Relaxed point defects in ZnSeO3 (Pnma)

Each is one defect in a periodic cell, named by the atoms that it adds and removes. Nearby atoms may have rearranged, and its site needn't be the most stable one. Unless it was free, the lattice is the bulk crystal's, which may come from another functional.

Li in place of one Zn atom (LiO48Se16Zn15, charge +1), loosely relaxed in r2SCAN+rVV10:
80
Lattice="0 0 10.0413 -5.901 -7.6089 5.0206 5.901 -7.6089 5.0206" pbc="T T T"
O -1.907 -4.401 3.169
O -0.534 -2.003 3.392
O 1.127 -4.424 4.324
Se 0.117 -5.683 4.924
Zn 2.91 -7.59 5.02
Zn -2.905 -3.799 5.03
Se -0.101 -1.912 5.03
Zn 3.012 -3.919 5.068
O -1.117 -8.409 5.703
O 4.725 -8.15 5.656
O -1.074 -3.222 5.721
O -2.501 -5.795 5.925
O 3.384 -5.715 5.934
O 0.417 -5.711 6.615
O 1.809 -8.213 6.813
O 1.845 -3.214 6.873
Se 2.813 -9.5 7.426
Zn -0.031 -0.039 7.441
Li 5.544 -7.617 7.508
Zn -0.049 -3.752 7.515
Se -3.088 -9.483 7.611
O -4.307 -8.016 7.611
Zn 0.039 -7.594 7.555
Se -2.815 -5.762 7.623
Se 3.029 -5.665 7.638
Zn 0.11 -11.39 7.768
O -1.839 -11.986 8.207
O -1.814 -7.072 8.188
O -1.873 -4.42 8.204
O 3.907 -6.989 8.262
O -0.428 -9.511 8.439
O -0.414 -1.872 8.444
O -4.591 -7.556 8.97
O 2.483 -9.516 9.114
O -3.18 -9.688 9.272
O 1.163 -12.072 9.392
O 1.082 -6.986 9.366
O 1.057 -4.344 9.352
Se 0.114 -5.67 9.942
Se 0.195 -13.404 10.009
Zn 2.967 -7.62 10.009
Zn -2.924 -3.787 10.008
Zn 2.84 -3.728 10.047
Se -0.105 -9.484 10.148
Zn -2.901 -7.588 10.077
Se -0.16 -1.816 10.157
O -1.031 -10.823 10.734
O -1.072 -8.17 10.736
O 4.87 -8.175 10.659
O -1.095 -3.182 10.713
O -2.553 -5.696 10.9
O 3.384 -5.65 10.92
O 0.446 -5.641 11.643
O 0.45 -13.314 11.68
O 1.904 -10.804 11.832
O 1.894 -8.16 11.837
O -4.057 -8.161 11.864
O 1.855 -3.086 11.887
Zn 0.038 -11.467 12.432
Se -3.096 -9.508 12.44
Se 2.851 -9.487 12.438
Zn 0.056 -7.533 12.497
Zn -0.047 -3.781 12.529
Se -2.849 -5.707 12.602
Se 3.109 -5.698 12.635
O -1.851 -11.973 13.229
O -1.828 -7.016 13.163
O 4.08 -7.016 13.184
O -0.385 -9.52 13.404
O 2.503 -9.504 14.131
O -3.339 -9.491 14.164
O 1.076 -11.987 14.334
O 1.035 -7.069 14.382
O -4.713 -7.12 14.504
Zn -2.78 -7.575 14.89
Se -0.214 -12.808 15.112
Se -0.015 -9.513 15.052
O -0.985 -11.101 15.646
O 0.349 -13.18 16.672
O 1.853 -10.83 16.869

Li in place of one Zn atom (LiO48Se16Zn15, charge +3, atomic moments summing to 1.8 μB), loosely relaxed in r2SCAN+rVV10:
80
Lattice="0 0 10.0413 -5.901 -7.6089 5.0206 5.901 -7.6089 5.0206" pbc="T T T"
Zn -0.016 -3.788 2.5
O -1.878 -4.468 3.164
O -0.422 -1.99 3.432
O 1.102 -4.369 4.33
Se 0.143 -5.668 4.936
Zn -2.931 -7.576 5.031
Zn -2.917 -3.855 5.044
Zn 2.959 -7.598 5.054
Se -0.097 -1.975 5.097
O 4.777 -8.194 5.648
O -1.028 -8.349 5.737
O -1.091 -3.269 5.739
O 3.314 -5.493 5.875
O -2.491 -5.755 5.984
O 0.445 -5.677 6.651
O -3.863 -8.166 6.801
O 1.948 -8.174 6.87
O 1.991 -3.422 6.906
Li -5.669 -7.709 7.042
Se -2.98 -9.475 7.435
Se 2.739 -5.099 7.414
Se 2.889 -9.527 7.451
Zn -0.008 -0.056 7.508
Zn 0.112 -7.611 7.581
Zn -0.196 -3.795 7.553
Se -2.848 -5.821 7.665
Zn 0.132 -11.312 7.772
O -1.828 -11.957 8.202
O -1.773 -7.072 8.243
O -1.964 -4.46 8.285
O 3.921 -7.14 8.37
O -0.416 -1.941 8.412
O -0.369 -9.471 8.504
O 5.143 -6.963 8.513
O 2.563 -9.532 9.148
O -3.35 -9.379 9.15
O 1.054 -4.363 9.336
O 1.144 -12.022 9.38
O 1.17 -6.983 9.363
Zn -2.865 -11.28 9.835
Se 0.14 -13.352 9.925
Se 0.151 -5.715 9.972
Zn -2.64 -7.673 10.061
Zn -2.945 -3.849 10.073
Se -0.15 -1.901 10.128
Se 0.01 -9.527 10.194
Zn 2.869 -7.702 10.229
Zn 2.798 -3.778 10.178
O -1.038 -10.793 10.737
O 4.885 -8.211 10.72
O -1.086 -3.239 10.721
O -0.899 -8.19 10.828
O -2.555 -5.816 10.912
O 3.374 -5.696 10.958
O 0.481 -13.356 11.591
O 0.486 -5.667 11.661
O -4.002 -8.347 11.826
O 1.887 -10.862 11.882
O 1.895 -8.218 11.929
O 1.902 -3.174 11.913
Zn 0.051 -11.532 12.443
Se 2.848 -9.571 12.51
Se -2.939 -9.475 12.544
Zn 0.061 -7.534 12.585
Se -2.848 -5.769 12.63
Se 3.11 -5.697 12.684
O -1.88 -7.1 13.243
O 4.059 -7.016 13.241
O -1.858 -11.931 13.253
O -0.354 -9.518 13.457
O -3.326 -9.529 14.194
O 2.517 -9.549 14.196
O 1.054 -12.065 14.346
O -4.815 -7.061 14.318
O 1.099 -7.026 14.418
Se 0.046 -9.46 15.089
Se -0.247 -12.733 15.231
O -0.953 -11.077 15.731
O 0.359 -13.179 16.741
O 1.89 -10.813 16.877

Li in place of one Zn atom (LiO48Se16Zn15, charge +2, atomic moments summing to 0.9 μB), loosely relaxed in r2SCAN+rVV10:
80
Lattice="0 0 10.0413 -5.901 -7.6089 5.0206 5.901 -7.6089 5.0206" pbc="T T T"
O -1.93 -4.412 3.163
O -0.549 -2.007 3.389
O 1.105 -4.418 4.329
Se 0.106 -5.688 4.927
Zn 2.899 -7.593 5.011
Zn -2.916 -3.796 5.016
Se -0.129 -1.928 5.032
Zn 2.983 -3.935 5.132
O 4.718 -8.151 5.642
O -1.144 -8.41 5.72
O -1.072 -3.221 5.733
O -2.514 -5.769 5.933
O 3.38 -5.732 5.946
O 0.4 -5.712 6.621
O 1.808 -8.195 6.829
O 1.844 -3.199 6.854
Se 2.814 -9.482 7.431
Li 5.465 -7.528 7.394
Zn -0.017 -3.752 7.535
Zn -0.028 -0.036 7.457
Se -2.936 -9.678 7.636
O -4.378 -8.146 7.585
Zn 0.036 -7.579 7.58
Se -2.801 -5.707 7.629
Se 3.007 -5.677 7.647
Zn 0.135 -11.379 7.787
O -1.869 -11.915 8.196
O -1.86 -7.076 8.185
O -1.853 -4.397 8.22
O 3.899 -6.982 8.29
O -0.405 -1.87 8.44
O -0.423 -9.507 8.463
O -4.521 -7.519 8.744
O 2.493 -9.517 9.124
O -3.182 -9.691 9.292
O 1.151 -12.063 9.404
O 1.074 -6.98 9.373
O 1.036 -4.339 9.355
Se 0.183 -13.406 9.997
Zn 2.953 -7.617 10.029
Se 0.102 -5.67 9.955
Zn 2.838 -3.736 9.979
Zn -2.81 -7.605 10.087
Se -0.071 -9.508 10.169
Se -0.164 -1.818 10.154
O -1.019 -10.837 10.748
O 4.886 -8.164 10.656
O -1.093 -3.182 10.722
O -1.021 -8.186 10.763
O -2.573 -5.709 10.885
O 3.356 -5.636 10.924
O 0.444 -13.347 11.673
O 0.435 -5.641 11.653
O 1.908 -10.826 11.847
O -4.049 -8.15 11.807
O 1.901 -8.17 11.847
O 1.871 -3.109 11.886
Zn 0.029 -11.489 12.436
Se -3.092 -9.492 12.423
Se 2.851 -9.501 12.449
Zn 0.058 -7.536 12.514
Zn -0.077 -3.797 12.528
Se -2.872 -5.715 12.592
Se 3.089 -5.675 12.635
O -1.877 -11.972 13.224
O -1.852 -7.022 13.159
O 4.08 -6.966 13.192
O -0.399 -9.521 13.413
O -3.363 -9.48 14.138
O 2.499 -9.507 14.14
O 1.068 -12.013 14.34
O 1.027 -7.066 14.382
O -4.724 -7.11 14.475
Zn -2.793 -7.571 14.879
Se -0.235 -12.776 15.148
Zn 2.959 -11.377 15.061
Se -0.027 -9.494 15.055
O -1.001 -11.085 15.642
O 0.33 -13.152 16.701
O 1.853 -10.808 16.866

Li in place of one Zn atom (LiO120Se40Zn39, charge -1), relaxed in r2SCAN+rVV10:
200
Lattice="5.901 7.6089 -10.0413 5.901 -7.6089 -10.0413 -11.802 7.6089 -5.0206" pbc="T T T"
Se 2.836 5.708 -22.689
Li 0.014 7.613 -22.591
O -0.457 5.665 -21.691
O 2.53 5.694 -20.979
O 6.987 3.223 -20.761
Se 6.019 1.906 -20.171
Zn -2.931 3.808 -20.079
Zn 2.947 3.818 -20.092
Zn -2.919 7.623 -20.117
Se -0.122 5.7 -20.026
O -1.083 4.379 -19.387
O 4.815 4.386 -19.404
O -1.084 7.018 -19.408
O 3.382 1.905 -19.189
O 9.272 1.915 -19.186
O -2.513 9.517 -19.186
O 0.432 1.896 -18.469
O 6.319 1.904 -18.471
O 7.742 -0.586 -18.252
O 1.859 4.38 -18.242
O 1.866 7.017 -18.234
Se -3.074 5.718 -17.664
Zn 5.901 0.004 -17.566
Zn -0.015 3.811 -17.585
Zn 5.901 3.804 -17.567
Se 2.823 5.697 -17.649
Zn -0.005 7.609 -17.595
Se -2.827 1.891 -17.48
Se 3.075 1.906 -17.49
Se 8.966 1.901 -17.476
Se -2.822 9.515 -17.489
O 4.038 0.585 -16.896
O 9.902 0.597 -16.884
O -1.865 3.212 -16.889
O 4.041 3.221 -16.893
O -1.861 8.194 -16.895
O -1.861 10.833 -16.893
O -0.435 5.709 -16.676
O 5.469 5.708 -16.67
O 8.415 -1.901 -15.963
O -3.383 5.714 -15.964
O 2.52 5.7 -15.948
O -4.818 3.229 -15.757
O -4.817 0.591 -15.737
O 1.093 0.584 -15.744
O 6.982 0.588 -15.731
O 1.085 3.22 -15.744
O 6.983 3.227 -15.732
O -4.814 8.191 -15.738
O 1.092 8.189 -15.742
O -4.811 10.825 -15.741
Se 0.124 1.9 -15.153
Se 0.131 9.51 -15.156
Zn 2.951 0 -15.062
Se -5.779 1.909 -15.118
Se 6.021 1.907 -15.138
Zn -2.969 3.801 -15.066
Zn 2.945 3.803 -15.059
Zn -2.953 7.61 -15.068
Zn 2.951 7.609 -15.062
Se -5.776 9.512 -15.145
Zn -2.959 11.42 -15.057
Se 5.777 -1.9 -14.971
Zn -2.981 -0.014 -15.028
Se -0.132 5.704 -14.978
Se 5.77 5.708 -14.969
O 4.817 -3.22 -14.38
O -1.081 -0.588 -14.393
O 4.808 -0.584 -14.38
O -1.1 4.387 -14.387
O 4.805 4.39 -14.38
O -1.092 7.026 -14.384
O 4.809 7.029 -14.383
O -2.513 1.901 -14.161
O 3.378 1.903 -14.165
O -2.514 9.51 -14.168
O -5.443 1.942 -13.453
O 0.433 1.901 -13.454
O 0.432 9.51 -13.454
O 6.327 1.91 -13.439
O -5.47 9.514 -13.447
O 1.86 -3.221 -13.231
O 7.767 -3.212 -13.235
O -4.001 -0.596 -13.24
O 1.863 -0.585 -13.229
O 7.763 -0.575 -13.235
O -4.042 4.397 -13.23
O 1.851 4.383 -13.233
O 7.762 4.385 -13.231
O -4.04 7.033 -13.231
O 1.855 7.023 -13.235
O -4.031 11.983 -13.237
Se 2.826 -1.906 -12.634
Zn 0 -0.004 -12.559
Zn -0.011 3.803 -12.552
Se -3.078 5.711 -12.64
Se 2.816 5.702 -12.639
Zn -5.901 7.609 -12.552
Zn -0.002 7.608 -12.556
Zn -5.9 11.446 -12.561
Zn 5.916 -3.811 -12.539
Zn 5.908 0.006 -12.549
Se -2.829 1.886 -12.464
Se 3.076 1.904 -12.463
Zn -5.902 3.772 -12.542
Zn 5.9 3.824 -12.532
Se -2.823 9.512 -12.47
O 4.042 -4.38 -11.882
O -1.841 0.586 -11.872
O 4.041 0.584 -11.874
O -7.771 3.235 -11.867
O -1.869 3.217 -11.875
O 4.036 3.224 -11.873
O -7.761 8.184 -11.873
O -1.862 8.189 -11.876
O 4.035 8.201 -11.892
O -7.76 10.82 -11.873
O -1.851 10.822 -11.876
O -0.419 -1.904 -11.653
O 5.47 -1.896 -11.655
O -6.331 5.704 -11.657
O -0.436 5.707 -11.654
O 5.475 5.71 -11.657
O 2.52 -1.905 -10.935
O -3.382 5.709 -10.94
O 2.499 5.704 -10.946
O -4.753 0.57 -10.68
O 1.094 0.583 -10.719
O -4.809 3.213 -10.717
O 1.092 3.222 -10.719
O -4.812 8.188 -10.721
O 1.082 8.195 -10.724
O -4.804 10.821 -10.716
Se -5.744 1.852 -10.146
Se 0.13 1.902 -10.128
Zn -2.955 3.796 -10.052
Se -5.774 9.511 -10.128
Zn 2.954 -3.819 -10.032
Se -0.119 -1.905 -9.953
Se 5.774 -1.902 -9.955
Zn -2.941 -0.021 -10.041
Zn 2.954 0 -10.036
Zn -8.844 3.798 -10.047
Zn 2.955 3.814 -10.031
Se -6.026 5.706 -9.959
Se -0.13 5.707 -9.954
Zn -8.849 7.608 -10.036
Zn -2.954 7.609 -10.047
Zn 2.94 7.632 -10.042
Se 5.743 5.757 -9.937
O 4.804 -3.213 -9.366
O -1.082 -0.585 -9.359
O 4.812 -0.579 -9.362
O -6.991 4.393 -9.362
O -1.092 4.387 -9.364
O 4.809 4.395 -9.366
O -6.988 7.027 -9.365
O -1.094 7.026 -9.364
O 4.751 7.039 -9.407
O -2.499 1.905 -9.138
O 3.383 1.9 -9.144
O -8.419 9.503 -9.139
O -5.475 1.899 -8.427
O 0.437 1.903 -8.429
O 1.85 -3.212 -8.207
O 1.862 -0.58 -8.207
O -4.036 4.385 -8.21
O 1.87 4.393 -8.207
O -4.041 7.024 -8.209
Se 2.823 -1.903 -7.614
Zn -5.9 3.785 -7.551
Se -8.979 5.703 -7.615
Se -3.076 5.705 -7.62
Se 2.831 5.724 -7.619
Zn 0.002 0.001 -7.528
Zn 0.012 3.806 -7.531
Zn -5.908 7.603 -7.534
Se -2.815 1.907 -7.445
Se 3.079 1.897 -7.443
O -1.85 3.226 -6.851
O -1.855 0.587 -6.849
O -7.763 8.184 -6.848
O -6.327 5.699 -6.644
O -0.433 5.708 -6.629
O 2.514 -1.901 -5.915
O -9.289 5.701 -5.918
O -3.378 5.706 -5.919
O 1.092 0.583 -5.699
O -4.804 3.219 -5.703
O 1.1 3.222 -5.696
Se 0.132 1.905 -5.105
Zn -2.945 3.806 -5.024
Se -6.02 5.702 -4.944
O -6.983 4.382 -4.35
O -2.52 1.91 -4.136
O 0.435 1.9 -3.407
O 1.861 -0.585 -3.188
Zn 0.005 0 -2.489
Zn -5.901 3.805 -2.516
Se -2.823 1.912 -2.435
